Relaxed surfaces of GeSi2O6 (C2)

Miller indices refer to the conventional cell with roughly a = 8.6 Å, b = 4.9 Å, c = 5.5 Å, beta = 90.2°. A slab's termination, or an adsorbate's site, needn't be the most stable one. Unless it was free, the lattice is the bulk crystal's, which may come from another functional.

A (001) slab (3 Ge, 18 O and 6 Si atoms), relaxed in r2SCAN:
27
Lattice="4.8968 0 0 2.4484 4.3244 0 0 0 29.7206" pbc="T T F"
O 2.247 2.195 7.897
O 4.372 3.711 8.019
O 4.469 0.521 8.148
Ge 2.818 0.725 8.621
Si 2.858 3.536 8.553
O 2.873 3.39 10.17
O 2.668 0.818 10.369
Si 3.032 2.161 11.212
O 4.535 1.997 11.764
O 2.087 2.454 12.484
Si 5.464 2.401 13.019
O 4.993 3.844 13.581
O 5.364 1.32 14.223
Ge 1.522 0.098 14.86
O 2.915 3.201 15.497
O 2.545 0.677 16.14
Si 3.016 2.119 16.702
O 4.536 2.067 17.237
O 2.087 2.523 17.957
Si 5.48 2.359 18.509
O 5.117 3.703 19.351
O 5.322 1.13 19.551
Ge 5.267 3.796 21.099
Si 5.307 0.984 21.167
O 6.918 4 21.572
O 1.923 0.81 21.701
O 4.695 2.325 21.823
